Relaxed structures from a DFT study of an N dangling bond (backed by three Ga) near the interface of Si3N4 on the polar faces of GaN

They can include metastable forms and reference structures, such as a clean host or a free molecule. Learned potentials proposed many of the starting structures, and made any amorphous part.

A reaction's end (Ga75H22N146Si50, charge +1), relaxed in HSE06:
293
Lattice="11.4786 0 0 -0.4415 11.4701 0 -0.2932 -0.2245 23.9293" pbc="T T T"
H 7.222 10.282 0.014
N 10.15 1.218 0.426
N 0.029 6.626 0.538
N 9.182 4.4 0.681
N 1.684 0.423 0.841
N 6.977 1.965 0.808
N 3.832 2.71 0.835
N 0.755 3.56 0.827
N 6.131 4.979 0.756
N 2.162 8.852 0.829
N 10.535 9.63 0.784
N 4.299 11.084 0.772
N 3.054 5.772 0.874
N 8.304 7.353 0.923
N 5.262 8.079 0.893
N 7.41 10.401 0.997
Ga 8.819 2.512 1.259
Ga 9.231 10.956 1.321
Ga 0.408 1.672 1.351
Ga 5.623 3.23 1.44
Ga 10.959 4.882 1.413
Ga 4.744 6.269 1.418
Ga 1.778 7.026 1.366
Ga 10.136 7.835 1.352
Ga 0.837 10.175 1.391
Ga 6.494 0.195 1.479
Ga 3.363 0.896 1.456
Ga 2.566 4.086 1.466
Ga 7.846 5.563 1.459
Ga 3.905 9.326 1.493
Ga 6.998 8.603 1.56
N 8.777 2.494 3.237
N 0.346 1.738 3.325
N 10.962 4.826 3.33
N 1.688 7.085 3.348
N 10.102 7.841 3.31
N 9.213 10.933 3.291
N 6.529 0.205 3.392
N 3.47 0.944 3.4
N 5.659 3.249 3.361
N 2.567 3.996 3.404
N 7.871 5.545 3.374
N 4.813 6.311 3.382
N 3.908 9.362 3.408
N 0.81 10.119 3.359
N 6.998 8.611 3.459
Ga 1.674 0.446 3.989
Ga 10.088 1.228 3.989
Ga 7.008 1.993 3.988
Ga 3.889 2.727 4.036
Ga 0.798 3.504 3.999
Ga 9.208 4.267 3.978
Ga 6.102 5.033 4.027
Ga 3.019 5.803 3.986
Ga -0.055 6.597 4.019
Ga 8.35 7.333 4.021
Ga 2.116 8.857 4.025
Ga 10.529 9.64 3.98
Ga 7.456 10.419 4.014
Ga 5.225 8.079 4.062
Ga 4.331 11.152 4.064
N 10.086 1.221 5.944
N 7.005 1.983 5.933
N 0.806 3.505 5.948
N 9.211 4.266 5.922
N 3.019 5.8 5.944
N 10.524 9.644 5.933
N 1.684 0.454 5.956
N 3.901 2.738 5.975
N 6.112 5.026 5.958
N -0.07 6.577 5.96
N 8.339 7.339 5.955
N 5.224 8.091 5.989
N 2.127 8.871 5.968
N 7.448 10.411 5.955
N 4.342 11.156 5.996
Ga 6.556 0.201 6.61
Ga 3.442 0.961 6.626
Ga 0.376 1.728 6.624
Ga 8.763 2.489 6.593
Ga 5.668 3.241 6.602
Ga 2.573 4.02 6.603
Ga 10.977 4.784 6.591
Ga 7.883 5.547 6.567
Ga 4.78 6.295 6.604
Ga 1.709 7.08 6.597
Ga 10.1 7.873 6.605
Ga 7.001 8.619 6.582
Ga 3.891 9.365 6.617
Ga 0.805 10.146 6.623
Ga 9.213 10.907 6.613
N 8.757 2.493 8.537
N 5.666 3.232 8.544
N 10.989 4.786 8.539
N 7.879 5.56 8.499
N 4.787 6.284 8.546
N 1.715 7.083 8.534
N 10.107 7.9 8.549
N 6.995 8.623 8.521
N 6.546 0.191 8.562
N 3.445 0.962 8.575
N 0.386 1.724 8.591
N 2.576 4.014 8.555
N 3.891 9.352 8.551
N 0.814 10.143 8.588
N 9.212 10.906 8.568
Ga 9.204 4.297 9.133
Ga -0.056 6.596 9.141
Ga 8.333 7.349 9.124
Ga 5.233 8.077 9.145
Ga 10.085 1.223 9.197
Ga 6.992 1.975 9.194
Ga 3.895 2.746 9.22
Ga 0.832 3.51 9.241
Ga 6.127 5.013 9.162
Ga 3.012 5.795 9.203
Ga 2.132 8.854 9.223
Ga 7.442 10.393 9.194
Ga 4.317 11.136 9.182
Ga 1.704 0.437 9.282
Ga 10.544 9.675 9.286
N 8.344 7.372 11.037
N 10.063 1.239 11.134
N 9.199 4.335 11.053
N 6.142 4.978 11.109
N 3.006 5.798 11.146
N -0.06 6.63 11.059
N 5.247 8.04 11.079
N 4.28 11.086 11.115
N 6.993 1.958 11.157
N 3.896 2.752 11.171
N 0.829 3.525 11.234
N 2.145 8.827 11.178
N 7.429 10.39 11.161
N 1.716 0.422 11.258
N 10.553 9.737 11.316
Ga 6.476 0.153 11.72
Ga 8.775 2.56 11.7
Ga 10.961 4.863 11.655
Ga 7.872 5.617 11.718
Ga 4.798 6.245 11.709
Ga 10.091 7.891 11.735
Ga 6.999 8.581 11.707
Ga 3.931 9.274 11.75
Ga 0.354 1.708 11.846
Ga 5.666 3.212 11.776
Ga 1.674 7.047 11.818
Ga 3.488 0.957 11.863
Ga 2.606 4.048 11.924
Ga 9.128 10.997 11.866
Ga 0.929 10.1 12.005
H 3.736 1.106 13.445
H 0.215 1.519 13.39
N 6.112 0.011 13.555
N 8.95 2.946 13.551
N 10.8 5.192 13.588
N 8.087 5.766 13.632
N 5.019 6.087 13.603
N 9.995 7.808 13.631
N 6.984 8.269 13.597
N 1.399 7.125 13.741
N 4.059 8.667 13.743
N 2.953 4.271 13.802
N 9.03 -0.004 13.939
N 5.58 3.123 13.874
H -0.011 4.53 14.009
N 1.57 9.809 13.957
H 6.55 3.379 14.09
Si 9.159 4.566 14.079
H 4.266 9.601 14.125
Si 8.401 7.406 14.151
Si 5.497 7.596 14.194
Si -0.219 6.829 14.265
Si 4.556 4.638 14.36
H 0.46 2.656 14.465
Si 2.384 8.331 14.48
H 9.328 10.971 14.487
Si 5.618 1.336 14.588
Si 6.966 11.177 14.624
Si 8.847 1.713 14.715
N 0.562 3.395 15.163
N 7.269 1.371 15.293
Si 2.183 3.907 15.274
Si 0.907 10.596 15.251
N 1.535 0.802 15.509
N 9.211 4.32 15.746
N 10.683 10.648 15.673
N 4.668 0.468 15.908
N 10.11 1.835 15.912
N 3.376 2.742 15.854
N 5.696 7.641 15.906
N 8.47 7.847 15.859
N 6.594 10.169 15.928
N -0.388 6.778 16.016
N 4.707 4.831 16.092
Si 10.621 3.459 16.173
N 2.809 8.036 16.173
Si -0.086 0.805 16.275
Si 3.032 1.178 16.28
H 9.048 5.108 16.356
N 1.953 5.249 16.41
Si 7.04 8.581 16.435
Si 9.809 7.577 16.896
Si 4.382 7.926 16.899
N 1.295 10.026 16.892
Si 5.276 10.861 16.912
Si 4.541 3.342 16.985
H 6.421 2.052 17.071
Si 3.449 5.392 17.204
Si 0.495 5.747 17.155
Si -0.356 10.195 17.291
N 4.251 9.575 17.524
N 11.07 4.212 17.617
Si 2.517 9.162 17.592
N 5.698 2.359 17.727
N 2.601 1.354 17.928
H 6.807 6.056 17.864
N 10.312 8.91 17.932
N -0.131 0.313 17.998
N 9.403 6.433 18.098
N 4.07 6.696 18.104
N 6.847 0.116 18.171
N 3.513 4.006 18.212
N 7.088 8.764 18.153
H 2.039 0.62 18.329
H 8.788 2.135 18.587
N 0.608 6.742 18.593
Si 7.935 5.998 18.809
Si 2.688 2.729 18.936
Si 7.374 10.358 18.867
Si 5.903 1.27 19.141
N 9.649 2.206 19.122
Si 10.067 3.891 19.051
N 8.36 4.43 19.348
N 2.116 8.847 19.332
Si 10.375 0.684 19.406
Si 10.572 6.514 19.379
N 8.984 10.674 19.48
Si 10.113 9.3 19.627
Si 6.508 8.127 19.716
Si 4.28 6.274 19.818
Si 1.61 7.266 19.934
N 4.988 -0.074 19.958
N 1.322 3.035 19.969
N 3.835 2.285 20.118
N 10.934 4.976 20.082
N 5.44 4.891 20.19
N 2.572 5.863 20.276
N 7.503 6.866 20.263
N 9.902 7.78 20.321
N 4.903 7.923 20.271
N 6.646 9.759 20.315
N 6.42 2.455 20.387
Si 7.117 4.041 20.435
N 2.151 0.32 20.511
Si 1.135 4.662 20.607
N -0.023 9.895 20.579
Si 1.719 10.063 20.567
Si 3.784 0.726 20.799
Si 4.909 3.352 20.763
Si 4.785 9.731 20.793
Si 1.142 1.605 21.042
N 11.001 0.95 21.127
H -0.381 10.703 21.1
Si 8.697 7.392 21.472
H 0.153 8.222 21.497
N 0.699 7.363 21.55
H 7.649 0.932 21.672
N 3.14 9.883 21.666
Si 7.259 10.101 21.914
N 8.357 0.32 22.092
N 7.364 4.284 22.184
N 0.777 4.829 22.32
N 8.209 8.766 22.334
N 4.533 3.616 22.425
N 9.543 6.033 22.365
N 5.529 10.141 22.4
N 4.096 0.937 22.481
Si 9.807 1.268 22.477
N 1.681 2.301 22.536
N 10.119 3.036 22.522
H 5.492 6.129 22.564
Si -0.164 6.235 22.637
Si 8.974 4.404 22.831
Si 5.784 4.731 22.929
Si 4.043 10.81 22.944
Si 3.418 2.4 23.039
Si 0.382 3.353 23.034
H 6.609 1.692 23.721
H 1.922 8.626 23.738
H 10.169 9.387 23.695
H 7.963 7.286 23.843
H 5.007 7.907 23.804

A reaction's end (Ga75H22N146Si50, charge +1), relaxed in HSE06:
293
Lattice="11.4786 0 0 -0.4415 11.4701 0 -0.2932 -0.2245 23.9293" pbc="T T T"
N 10.164 1.235 0.48
N 0.033 6.618 0.529
N 7.475 10.404 0.629
N 9.179 4.39 0.691
N 1.694 0.431 0.849
N 6.996 1.967 0.786
N 3.834 2.711 0.848
N 0.767 3.563 0.836
N 6.131 4.969 0.766
N 2.168 8.851 0.825
N 10.56 9.627 0.775
N 4.279 11.091 0.796
N 3.066 5.775 0.868
N 8.326 7.337 0.926
N 5.268 8.08 0.869
Ga 8.829 2.515 1.283
Ga 10.144 7.834 1.345
Ga 9.224 10.941 1.28
Ga 6.565 0.136 1.351
Ga 0.423 1.677 1.377
Ga 5.632 3.21 1.446
Ga 10.962 4.881 1.415
Ga 4.753 6.28 1.421
Ga 1.783 7.025 1.358
Ga 7.035 8.665 1.427
Ga 0.85 10.179 1.394
Ga 3.371 0.896 1.483
Ga 2.574 4.095 1.475
Ga 7.852 5.57 1.462
Ga 3.914 9.32 1.492
N 8.786 2.495 3.245
N 6.56 0.185 3.299
N 0.36 1.738 3.341
N 10.969 4.825 3.332
N 1.697 7.084 3.342
N 10.118 7.843 3.303
N 9.217 10.927 3.257
N 3.481 0.946 3.415
N 5.668 3.24 3.359
N 2.577 3.999 3.409
N 7.877 5.544 3.374
N 4.825 6.31 3.379
N 7.012 8.635 3.364
N 3.915 9.357 3.402
N 0.823 10.122 3.361
Ga 1.686 0.443 4
Ga 10.096 1.22 3.978
Ga 7.017 1.968 3.96
Ga 3.898 2.729 4.04
Ga 0.807 3.508 4.005
Ga 9.213 4.27 3.981
Ga 6.112 5.028 4.023
Ga 3.03 5.808 3.986
Ga -0.047 6.598 4.016
Ga 8.348 7.35 3.979
Ga 5.255 8.087 4.026
Ga 2.127 8.855 4.022
Ga 10.536 9.64 3.965
Ga 7.467 10.415 3.981
Ga 4.363 11.149 4.028
N 10.095 1.216 5.936
N 7.011 1.972 5.912
N 9.218 4.266 5.923
N 3.028 5.801 5.943
N 8.342 7.344 5.925
N 10.532 9.645 5.922
N 7.457 10.409 5.928
N 1.694 0.451 5.961
N 3.91 2.739 5.977
N 0.815 3.506 5.952
N 6.12 5.022 5.953
N -0.062 6.577 5.957
N 5.242 8.091 5.963
N 2.137 8.869 5.964
N 4.36 11.155 5.97
Ga 6.567 0.195 6.598
Ga 3.458 0.955 6.617
Ga 0.384 1.726 6.621
Ga 8.768 2.485 6.581
Ga 5.681 3.236 6.594
Ga 2.583 4.021 6.604
Ga 10.984 4.784 6.591
Ga 7.89 5.553 6.553
Ga 4.792 6.298 6.592
Ga 1.717 7.08 6.595
Ga 10.103 7.873 6.589
Ga 7.011 8.62 6.569
Ga 3.907 9.364 6.597
Ga 0.813 10.143 6.618
Ga 9.219 10.904 6.601
N 8.762 2.49 8.528
N 5.676 3.23 8.539
N 10.996 4.785 8.539
N 7.886 5.561 8.489
N 4.795 6.284 8.537
N 1.722 7.081 8.533
N 10.112 7.898 8.538
N 7.003 8.623 8.51
N 3.901 9.351 8.537
N 6.555 0.187 8.552
N 3.456 0.957 8.569
N 0.392 1.722 8.589
N 2.584 4.013 8.556
N 0.821 10.14 8.584
N 9.217 10.903 8.56
Ga 9.209 4.296 9.126
Ga -0.051 6.597 9.137
Ga 8.339 7.349 9.118
Ga 5.241 8.076 9.138
Ga 10.091 1.221 9.191
Ga 6.999 1.971 9.189
Ga 3.904 2.743 9.215
Ga 0.839 3.509 9.239
Ga 6.135 5.013 9.154
Ga 3.021 5.795 9.2
Ga 2.141 8.853 9.216
Ga 7.449 10.39 9.189
Ga 4.327 11.132 9.177
Ga 1.712 0.435 9.275
Ga 10.55 9.672 9.278
N 9.203 4.333 11.05
N 8.348 7.37 11.032
N 10.068 1.236 11.13
N 6.147 4.977 11.106
N 3.012 5.797 11.146
N -0.057 6.629 11.056
N 5.252 8.038 11.074
N 4.288 11.082 11.113
N 6.998 1.953 11.154
N 3.902 2.749 11.169
N 0.835 3.524 11.234
N 2.152 8.826 11.174
N 7.434 10.387 11.157
N 1.722 0.419 11.252
N 10.557 9.734 11.311
Ga 6.482 0.149 11.724
Ga 8.779 2.557 11.697
Ga 10.966 4.862 11.651
Ga 7.877 5.617 11.716
Ga 4.805 6.243 11.71
Ga 10.094 7.889 11.734
Ga 7.003 8.577 11.707
Ga 3.937 9.27 11.747
Ga 0.359 1.705 11.841
Ga 5.672 3.209 11.772
Ga 1.678 7.046 11.815
Ga 3.494 0.953 11.859
Ga 2.612 4.046 11.924
Ga 9.133 10.993 11.86
Ga 0.934 10.098 12.001
H 3.734 1.098 13.442
H 0.22 1.514 13.386
N 6.121 0.009 13.562
N 8.949 2.942 13.551
N 10.802 5.19 13.588
N 8.091 5.767 13.632
N 5.025 6.085 13.609
N 9.997 7.808 13.633
N 6.986 8.269 13.597
N 1.401 7.12 13.74
N 4.062 8.664 13.745
N 2.958 4.266 13.807
N 9.032 -0.01 13.943
N 5.586 3.119 13.879
H -0.008 4.529 14.005
N 1.569 9.803 13.961
H 6.557 3.377 14.09
Si 9.16 4.564 14.076
H 4.268 9.599 14.125
Si 8.402 7.408 14.156
Si 5.502 7.596 14.201
Si -0.218 6.829 14.266
Si 4.561 4.634 14.363
H 0.464 2.649 14.464
Si 2.385 8.326 14.48
H 9.331 10.967 14.489
Si 5.632 1.334 14.597
Si 6.971 11.166 14.636
Si 8.849 1.706 14.714
N 0.566 3.388 15.162
N 7.276 1.365 15.307
Si 2.184 3.904 15.277
Si 0.901 10.583 15.257
N 1.534 0.792 15.512
N 9.213 4.319 15.743
N 10.679 10.639 15.684
N 4.679 0.472 15.919
N 10.112 1.831 15.91
N 3.378 2.735 15.862
N 5.7 7.639 15.915
N 8.471 7.848 15.866
N 6.597 10.158 15.941
N -0.386 6.786 16.02
N 4.707 4.824 16.099
Si 10.623 3.455 16.168
N 2.808 8.029 16.173
Si -0.088 0.797 16.277
Si 3.035 1.167 16.276
H 9.062 5.114 16.346
N 1.945 5.242 16.419
Si 7.044 8.573 16.471
Si 9.813 7.589 16.902
Si 4.381 7.923 16.902
N 1.288 10.014 16.898
Si 5.279 10.844 16.917
Si 4.541 3.337 16.992
H 6.448 2.079 17.132
Si 3.443 5.386 17.208
Si 0.484 5.747 17.163
Si -0.361 10.193 17.306
N 4.243 9.568 17.528
N 11.062 4.208 17.616
Si 2.511 9.151 17.596
N 5.707 2.376 17.774
H 6.815 6.047 17.804
N 2.611 1.335 17.927
N -0.134 0.314 18.003
N 10.295 8.918 17.957
N 9.413 6.44 18.099
N 4.061 6.691 18.104
N 6.819 0.087 18.197
N 3.512 3.998 18.219
N 7.089 8.731 18.191
H 2.045 0.604 18.328
H 8.79 2.126 18.55
N 0.588 6.74 18.604
Si 7.932 6.011 18.76
Si 2.701 2.709 18.934
Si 10.045 3.892 19.041
Si 7.308 10.318 18.97
Si 5.832 1.215 19.124
N 9.632 2.206 19.115
N 8.335 4.432 19.314
N 2.099 8.841 19.331
Si 10.37 0.689 19.401
Si 10.554 6.522 19.407
N 8.952 10.694 19.513
Si 10.074 9.304 19.652
Si 4.252 6.293 19.816
Si 6.495 8.111 19.783
Si 1.595 7.264 19.934
N 5.003 -0.087 20.009
N 1.359 3.032 19.982
N 3.907 2.239 20.069
N 10.922 4.963 20.078
N 5.424 4.865 20.168
N 2.558 5.856 20.272
N 7.47 6.778 20.261
N 9.838 7.784 20.35
N 4.881 7.872 20.318
N 6.455 2.463 20.425
Si 7.096 4.204 20.443
N 6.62 9.704 20.404
N 2.139 0.324 20.498
Si 1.127 4.656 20.602
N -0.042 9.891 20.588
Si 1.703 10.058 20.566
Si 3.771 0.689 20.824
Si 4.856 3.377 20.783
Si 4.866 9.719 20.854
Si 1.129 1.602 21.042
N 10.992 0.962 21.12
H -0.394 10.705 21.104
H 8.629 -0.084 21.201
H 6.838 1.971 21.231
N 0.67 7.346 21.534
Si 8.645 7.323 21.505
H 0.127 8.208 21.491
N 3.106 9.899 21.662
N 8.53 0.11 22.2
N 7.35 4.271 22.192
N 0.779 4.815 22.315
N 4.514 3.607 22.432
N 9.545 5.974 22.355
N 4.083 0.934 22.496
N 1.673 2.287 22.542
H 5.471 6.108 22.55
N 8.068 8.547 22.475
N 5.44 10.08 22.498
Si 9.832 1.219 22.558
N 10.126 3.008 22.551
Si -0.174 6.212 22.634
Si 7.196 10.001 22.693
Si 8.983 4.369 22.846
Si 0.38 3.345 23.044
Si 5.772 4.726 22.956
Si 3.969 10.785 22.974
Si 3.394 2.381 23.063
H 6.647 1.73 23.698
H 1.927 8.629 23.735
H 10.226 9.379 23.686
H 8.006 7.31 23.838
H 4.964 7.908 23.779

A reaction's end (Ga75H22N146Si50, charge +1), relaxed in HSE06 under constraints:
293
Lattice="11.4786 0 0 -0.4415 11.4701 0 -0.2932 -0.2245 23.9293" pbc="T T T"
N 10.164 1.253 0.488
N 0.031 6.629 0.526
N 7.476 10.418 0.627
N 9.181 4.405 0.69
N 3.831 2.722 0.843
N 0.766 3.573 0.835
N 6.131 4.979 0.761
N 2.165 8.862 0.828
N 10.556 9.638 0.769
N 4.283 11.097 0.795
N 1.689 0.441 0.853
N 7.005 1.981 0.928
N 3.063 5.785 0.869
N 8.321 7.35 0.916
N 5.265 8.089 0.866
Ga 6.565 0.187 1.349
Ga 8.798 2.523 1.281
Ga 10.147 7.843 1.34
Ga 9.229 10.965 1.283
Ga 0.42 1.691 1.383
Ga 5.648 3.205 1.434
Ga 10.958 4.884 1.416
Ga 4.756 6.28 1.414
Ga 1.784 7.034 1.36
Ga 7.024 8.677 1.43
Ga 0.85 10.191 1.402
Ga 3.371 0.911 1.477
Ga 2.577 4.101 1.472
Ga 7.844 5.568 1.464
Ga 3.913 9.331 1.494
N 6.558 0.178 3.317
N 0.363 1.747 3.346
N 8.802 2.51 3.27
N 10.97 4.837 3.333
N 1.695 7.093 3.343
N 10.115 7.852 3.296
N 9.217 10.936 3.257
N 3.482 0.954 3.414
N 5.656 3.26 3.372
N 2.574 4.009 3.409
N 7.877 5.555 3.376
N 4.824 6.321 3.376
N 7.013 8.641 3.361
N 3.913 9.364 3.404
N 0.821 10.129 3.365
Ga 7.016 1.98 3.936
Ga 1.689 0.453 4
Ga 10.098 1.23 3.984
Ga 3.897 2.739 4.04
Ga 0.806 3.518 4.006
Ga 9.215 4.281 3.987
Ga 6.108 5.037 4.024
Ga 3.03 5.816 3.982
Ga -0.048 6.606 4.015
Ga 8.348 7.356 3.98
Ga 5.253 8.095 4.025
Ga 2.127 8.862 4.023
Ga 10.534 9.649 3.965
Ga 7.467 10.422 3.984
Ga 4.361 11.156 4.03
N 10.097 1.222 5.943
N 7.011 1.98 5.905
N 9.218 4.277 5.93
N 3.028 5.809 5.943
N 8.342 7.353 5.926
N 10.531 9.651 5.922
N 7.459 10.414 5.933
N 1.694 0.459 5.963
N 3.907 2.746 5.98
N 0.814 3.514 5.955
N 6.12 5.032 5.957
N -0.063 6.585 5.957
N 5.242 8.099 5.963
N 2.137 8.876 5.966
N 4.357 11.161 5.974
Ga 6.568 0.206 6.592
Ga 3.457 0.963 6.617
Ga 0.384 1.734 6.622
Ga 8.765 2.491 6.576
Ga 5.682 3.241 6.587
Ga 2.583 4.029 6.603
Ga 10.984 4.792 6.593
Ga 7.889 5.562 6.555
Ga 4.791 6.306 6.591
Ga 1.716 7.087 6.594
Ga 10.102 7.88 6.589
Ga 7.01 8.627 6.569
Ga 3.907 9.372 6.597
Ga 0.813 10.15 6.617
Ga 9.219 10.911 6.603
N 8.762 2.497 8.528
N 5.675 3.236 8.537
N 10.996 4.792 8.541
N 7.886 5.569 8.492
N 4.795 6.291 8.538
N 1.722 7.087 8.534
N 10.111 7.904 8.54
N 7.003 8.628 8.512
N 3.901 9.357 8.539
N 6.555 0.193 8.551
N 3.456 0.963 8.571
N 0.393 1.729 8.591
N 2.584 4.02 8.557
N 0.821 10.146 8.586
N 9.218 10.909 8.562
Ga 9.208 4.301 9.124
Ga -0.051 6.603 9.137
Ga 8.339 7.356 9.119
Ga 5.241 8.082 9.138
Ga 10.091 1.228 9.189
Ga 6.999 1.977 9.185
Ga 3.904 2.749 9.212
Ga 0.839 3.516 9.239
Ga 6.134 5.019 9.152
Ga 3.021 5.801 9.199
Ga 2.141 8.859 9.215
Ga 7.448 10.397 9.187
Ga 4.328 11.139 9.175
Ga 1.713 0.441 9.275
Ga 10.55 9.677 9.277
N 9.203 4.337 11.05
N 8.349 7.376 11.035
N 10.068 1.242 11.13
N 6.147 4.982 11.105
N 3.013 5.802 11.147
N -0.056 6.635 11.058
N 5.253 8.043 11.076
N 4.289 11.087 11.113
N 6.998 1.957 11.154
N 3.902 2.755 11.169
N 0.835 3.529 11.235
N 2.152 8.83 11.175
N 7.434 10.391 11.157
N 1.723 0.425 11.256
N 10.558 9.739 11.313
Ga 10.965 4.866 11.649
Ga 6.483 0.154 11.722
Ga 8.779 2.561 11.695
Ga 7.877 5.621 11.714
Ga 4.806 6.247 11.709
Ga 10.094 7.895 11.735
Ga 7.004 8.583 11.707
Ga 3.937 9.275 11.745
Ga 0.359 1.711 11.84
Ga 5.673 3.214 11.768
Ga 1.678 7.05 11.815
Ga 3.496 0.959 11.857
Ga 2.612 4.052 11.921
Ga 9.133 10.998 11.856
Ga 0.934 10.103 11.998
H 3.75 1.107 13.443
H 0.217 1.521 13.386
N 6.119 0.007 13.562
N 8.947 2.944 13.55
N 10.801 5.193 13.587
N 8.091 5.769 13.632
N 5.026 6.088 13.609
N 9.997 7.811 13.635
N 6.987 8.274 13.6
N 1.402 7.121 13.743
N 4.063 8.665 13.746
N 2.959 4.271 13.807
N 9.029 -0.007 13.944
N 5.587 3.122 13.877
H -0.009 4.531 14.004
N 1.572 9.805 13.961
H 6.557 3.378 14.089
Si 9.16 4.566 14.075
H 4.268 9.601 14.125
Si 8.403 7.41 14.155
Si 5.502 7.599 14.2
Si -0.218 6.83 14.265
Si 4.564 4.635 14.36
H 0.465 2.653 14.463
Si 2.387 8.328 14.479
H 9.328 10.968 14.487
Si 5.627 1.335 14.59
Si 6.969 11.169 14.636
Si 8.848 1.708 14.713
N 0.567 3.392 15.162
N 7.272 1.368 15.306
Si 2.185 3.906 15.275
Si 0.901 10.582 15.255
N 1.53 0.789 15.511
N 9.214 4.318 15.743
N 10.679 10.634 15.682
N 4.678 0.471 15.924
N 10.113 1.831 15.909
N 3.374 2.731 15.854
N 5.7 7.642 15.915
N 8.471 7.85 15.867
N 6.598 10.166 15.947
N -0.386 6.783 16.021
N 4.713 4.816 16.098
Si 10.624 3.454 16.169
N 2.811 8.03 16.176
Si -0.091 0.793 16.277
Si 3.027 1.167 16.279
H 9.061 5.112 16.347
N 1.954 5.24 16.428
Si 7.043 8.578 16.463
Si 9.809 7.581 16.903
Si 4.383 7.92 16.906
N 1.289 10.012 16.898
Si 5.282 10.851 16.929
Si 4.539 3.324 16.984
H 6.447 2.052 17.118
Si 3.456 5.383 17.211
Si 0.487 5.746 17.164
Si -0.361 10.187 17.303
N 4.245 9.569 17.532
N 11.065 4.21 17.614
Si 2.51 9.15 17.6
N 5.685 2.323 17.748
H 6.809 6.023 17.801
N 2.599 1.343 17.925
N -0.136 0.305 18.001
N 10.297 8.912 17.956
N 9.402 6.436 18.102
N 4.069 6.689 18.108
N 6.835 0.083 18.217
N 3.524 3.991 18.218
N 7.088 8.736 18.188
H 2.046 0.606 18.334
H 8.783 2.123 18.574
N 0.584 6.742 18.603
Si 7.923 5.977 18.761
Si 2.689 2.712 18.938
Si 10.053 3.887 19.041
Si 7.337 10.32 18.966
N 9.646 2.202 19.105
Si 5.88 1.232 19.168
N 8.343 4.413 19.318
N 2.103 8.836 19.332
Si 10.383 0.693 19.405
Si 10.55 6.519 19.402
N 8.967 10.686 19.519
Si 10.09 9.298 19.651
Si 4.256 6.271 19.824
Si 6.492 8.095 19.764
Si 1.595 7.259 19.935
N 5.004 -0.082 20.013
N 1.33 3.035 19.966
N 3.848 2.252 20.104
N 10.916 4.968 20.08
N 5.42 4.878 20.177
N 7.469 6.782 20.24
N 2.552 5.849 20.266
N 4.882 7.875 20.315
N 6.406 2.486 20.355
Si 7.106 4.094 20.439
N 9.839 7.783 20.351
N 6.619 9.686 20.393
N 2.133 0.313 20.488
Si 1.122 4.654 20.605
N -0.038 9.882 20.597
Si 1.709 10.053 20.569
Si 3.761 0.697 20.819
Si 4.878 3.355 20.766
Si 4.851 9.722 20.862
Si 1.132 1.605 21.039
N 11.001 0.961 21.116
H -0.386 10.71 21.098
H 8.392 11.197 21.23
N 0.672 7.349 21.533
Si 8.636 7.285 21.469
H 0.138 8.215 21.493
N 3.116 9.887 21.666
H 6.712 1.516 22.085
N 8.675 -0.028 22.212
N 7.358 4.296 22.175
N 0.769 4.82 22.315
N 4.517 3.607 22.42
N 9.538 5.991 22.356
N 7.967 8.549 22.377
N 4.025 0.924 22.495
N 1.667 2.299 22.534
N 10.122 3.006 22.546
N 5.451 10.118 22.485
Si 9.847 1.208 22.57
H 5.47 6.103 22.554
Si -0.172 6.221 22.637
Si 7.189 10.051 22.741
Si 8.971 4.362 22.846
H 6.63 1.554 22.858
Si 5.778 4.715 22.945
Si 0.374 3.348 23.043
Si 3.966 10.806 22.978
Si 3.397 2.398 23.056
H 1.924 8.64 23.738
H 10.261 9.419 23.679
H 7.979 7.225 23.828
H 4.958 7.907 23.776
